Relaxed point defects in PbSnP4N8 (Cm)

Each is one defect in a periodic cell, named by the atoms that it adds and removes. Nearby atoms may have rearranged, and its site needn't be the most stable one. Unless it was free, the lattice is the bulk crystal's, which may come from another functional.

Si in place of one P atom (N48P23Pb6SiSn6, charge -1), loosely relaxed in r2SCAN+rVV10:
84
Lattice="-11.7379 0 0.0778 -5.8138 5.9364 -8.2933 -5.8138 -5.9364 -8.2933" pbc="T T T"
N -19.243 0 -15.89
N -15.841 0.035 -15.835
N -14.164 -1.608 -13.654
Sn -15.741 -0.018 -13.681
N -14.212 1.603 -13.642
N -20.853 1.685 -13.559
N -20.821 -1.689 -13.54
N -11.648 -1.796 -13.084
N -11.68 1.731 -13.137
P -10.143 -1.494 -12.458
P -10.177 1.486 -12.47
P -13.111 -1.453 -12.393
P -13.128 1.441 -12.406
N -13.305 -0.006 -11.791
N -10.023 -0.009 -11.833
N -19.117 3.368 -11.253
N -19.198 -3.378 -11.182
N -15.913 -3.383 -11.173
N -13.325 -2.576 -11.24
N -10.038 -2.544 -11.206
Pb -17.599 -1.706 -11.232
Pb -17.603 1.718 -11.202
N -10.102 2.506 -11.23
N -13.322 2.563 -11.249
N -15.905 3.405 -11.193
P -8.739 -3.003 -10.307
P -14.607 -2.929 -10.288
P -14.604 2.93 -10.304
Si -8.72 3.015 -10.32
N -8.319 -1.66 -9.471
Pb -10.075 0.067 -9.495
N -14.212 -4.273 -9.444
N -9.162 -4.264 -9.446
N -15 -1.661 -9.424
N -8.312 1.593 -9.438
N -15.013 1.669 -9.433
N -14.207 4.265 -9.444
N -9.16 4.358 -9.435
N -11.694 -4.226 -8.871
N -17.534 -1.721 -8.838
N -17.54 1.699 -8.812
N -11.693 4.235 -8.844
P -10.193 -4.436 -8.262
P -10.174 4.492 -8.275
P -13.165 -4.499 -8.209
P -16.035 -1.478 -8.246
P -7.265 -1.456 -8.235
P -7.278 1.398 -8.228
P -16.035 1.479 -8.245
P -13.164 4.496 -8.206
N -15.819 -0.001 -7.551
N -7.454 -0.037 -7.565
Sn -5.833 -4.122 -7.064
N -7.44 -2.633 -7.092
N -7.436 2.57 -7.059
Sn -5.864 4.085 -7.053
N -13.311 -3.353 -7.036
N -10.089 -3.338 -7.038
N -15.941 -2.545 -6.994
Sn -11.745 -1.797 -7.043
Sn -11.701 1.848 -7.015
N -15.937 2.552 -6.996
N -13.316 3.343 -7.036
N -10.08 3.408 -7.015
P -8.754 -2.941 -6.162
P -8.753 2.944 -6.164
P -14.621 -2.996 -6.119
P -14.622 2.993 -6.117
Sn -4.022 -0.016 -5.45
N -9.088 -1.673 -5.288
N -14.199 -1.605 -5.339
N -14.226 1.613 -5.31
N -9.155 1.69 -5.296
N -11.662 -1.722 -4.819
N -11.707 1.8 -4.75
P -10.173 -1.474 -4.151
P -13.12 -1.454 -4.081
P -13.166 1.448 -4.055
P -10.201 1.498 -4.126
N -13.331 -0.004 -3.475
N -10.053 0.01 -3.49
Pb -5.887 1.697 -2.984
Pb -5.842 -1.738 -2.939
Pb -10.153 -0.023 -1.153

Si in place of one P atom (N48P23Pb6SiSn6, charge +1, atomic moments summing to 1.4 μB), loosely relaxed in r2SCAN+rVV10:
84
Lattice="-11.7379 0 0.0778 -5.8138 5.9364 -8.2933 -5.8138 -5.9364 -8.2933" pbc="T T T"
N -19.216 0.002 -15.902
N -15.792 -0.006 -15.881
N -14.166 -1.61 -13.664
Sn -15.733 -0.006 -13.714
N -14.156 1.595 -13.648
N -20.806 -1.619 -13.529
N -20.778 1.627 -13.485
N -11.636 -1.756 -13.101
N -11.635 1.755 -13.065
P -13.11 -1.463 -12.398
P -10.132 -1.479 -12.442
P -13.12 1.425 -12.372
P -10.115 1.46 -12.416
N -13.299 -0.023 -11.779
N -10.028 -0.014 -11.763
N -13.293 -2.629 -11.296
N -19.192 -3.355 -11.182
N -15.894 -3.423 -11.191
N -10.043 -2.572 -11.236
Pb -17.526 -1.717 -11.19
Pb -17.589 1.698 -11.226
N -10.035 2.541 -11.196
N -13.316 2.558 -11.23
N -19.189 3.374 -11.187
N -15.91 3.381 -11.184
P -8.75 -3.015 -10.32
P -14.581 -2.924 -10.315
P -14.609 2.933 -10.289
P -8.728 3.012 -10.312
N -14.179 -4.28 -9.471
N -9.148 -4.3 -9.481
N -14.961 -1.652 -9.505
N -8.332 1.672 -9.473
N -14.2 4.286 -9.466
N -9.138 4.288 -9.471
N -8.42 -1.682 -9.446
Pb -10.101 0.011 -9.421
N -15.017 1.689 -9.4
N -11.674 -4.237 -8.892
N -17.615 -1.72 -8.859
N -11.678 4.246 -8.901
N -17.553 1.707 -8.824
P -10.171 -4.469 -8.293
Si -16.041 -1.484 -8.266
P -7.306 -1.442 -8.279
P -10.174 4.46 -8.295
P -13.148 -4.499 -8.227
P -7.283 1.434 -8.247
P -16.057 1.539 -8.222
P -13.15 4.508 -8.232
N -7.564 -0.004 -7.645
N -15.822 0.08 -7.499
N -7.442 -2.608 -7.073
N -7.426 2.603 -7.071
N -13.312 3.362 -7.053
N -10.08 3.378 -7.057
N -13.31 -3.365 -7.036
N -10.076 -3.398 -7.043
N -15.956 -2.648 -6.957
Sn -11.724 -1.842 -7.027
Sn -11.727 1.826 -7.016
N -15.968 2.681 -7.015
Sn -5.907 4.167 -6.983
Sn -5.857 -4.029 -6.929
P -8.767 -2.963 -6.157
P -8.766 2.941 -6.172
P -14.628 -3.074 -6.111
P -14.63 3.08 -6.133
Sn -15.574 0.007 -5.453
N -14.244 -1.651 -5.309
N -9.152 -1.701 -5.301
N -14.254 1.673 -5.309
N -9.168 1.675 -5.327
N -11.718 -1.777 -4.765
N -11.722 1.768 -4.766
P -10.206 -1.501 -4.136
P -10.205 1.477 -4.146
P -13.164 -1.454 -4.047
P -13.17 1.477 -4.043
N -13.417 0.009 -3.504
N -10.076 -0.012 -3.505
Pb -5.874 -1.737 -2.996
Pb -5.861 1.694 -2.994
Pb -10.106 0.045 -1.173

Si in place of one P atom (N48P23Pb6SiSn6, atomic moments summing to 0.7 μB), loosely relaxed in r2SCAN+rVV10:
84
Lattice="-11.7379 0 0.0778 -5.8138 5.9364 -8.2933 -5.8138 -5.9364 -8.2933" pbc="T T T"
N -19.194 0.005 -15.928
N -15.787 -0.013 -15.89
N -14.195 -1.619 -13.665
Sn -15.72 0.009 -13.712
N -14.19 1.631 -13.667
N -20.84 -1.694 -13.534
N -20.835 1.6 -13.522
N -11.668 -1.794 -13.1
N -11.663 1.776 -13.079
P -10.141 1.452 -12.463
P -10.166 -1.511 -12.449
P -13.131 -1.447 -12.407
P -13.127 1.455 -12.407
N -13.336 0.003 -11.822
N -10.075 -0.036 -11.781
Pb -17.566 -1.69 -11.251
N -15.911 -3.392 -11.166
N -19.188 -3.328 -11.208
N -13.334 -2.557 -11.246
N -10.057 -2.587 -11.219
Pb -17.603 1.716 -11.228
N -10.055 2.512 -11.196
N -13.337 2.569 -11.246
N -19.197 3.382 -11.193
N -15.909 3.39 -11.177
P -8.738 -3.011 -10.333
P -14.606 -2.915 -10.284
P -14.608 2.924 -10.285
P -8.745 3 -10.335
N -14.179 -4.262 -9.46
N -9.085 -4.291 -9.466
N -8.365 -1.66 -9.488
Pb -10.079 -0.002 -9.471
N -8.328 1.656 -9.496
N -9.152 4.264 -9.47
N -15.032 -1.649 -9.438
N -15.017 1.657 -9.43
N -14.208 4.26 -9.435
N -11.638 -4.29 -8.955
N -17.575 -1.643 -8.887
N -11.684 4.212 -8.881
N -17.55 1.709 -8.832
P -13.099 -4.497 -8.256
P -10.155 -4.482 -8.328
P -16.075 -1.477 -8.256
P -7.295 -1.428 -8.271
P -7.283 1.44 -8.253
P -10.187 4.441 -8.294
P -16.044 1.479 -8.245
P -13.147 4.49 -8.219
N -15.849 0.005 -7.556
N -7.554 0.005 -7.64
N -13.208 -3.355 -7.085
N -10.077 -3.359 -7.087
N -7.437 -2.583 -7.103
N -7.447 2.595 -7.089
N -10.095 3.337 -7.057
Sn -5.846 4.107 -7.056
Sn -5.805 -4.092 -7.031
N -16.002 -2.529 -7.028
N -15.934 2.556 -7
N -13.297 3.342 -7.025
Sn -11.719 -1.906 -6.874
Sn -11.751 1.802 -6.934
P -8.742 -2.924 -6.19
P -8.759 2.927 -6.173
Si -14.617 -3.003 -6.123
P -14.625 2.99 -6.109
Sn -4.025 -0.035 -5.476
N -9.166 -1.675 -5.321
N -14.181 -1.536 -5.304
N -14.204 1.607 -5.31
N -9.143 1.676 -5.293
N -11.697 -1.761 -4.732
N -11.693 1.786 -4.744
P -10.175 -1.48 -4.114
P -10.182 1.49 -4.114
P -13.184 -1.406 -4.034
P -13.159 1.463 -4.035
N -10.048 0.003 -3.479
N -13.286 0.033 -3.387
Pb -5.939 1.692 -3.054
Pb -5.884 -1.742 -2.997
Pb -10.126 0.02 -1.125
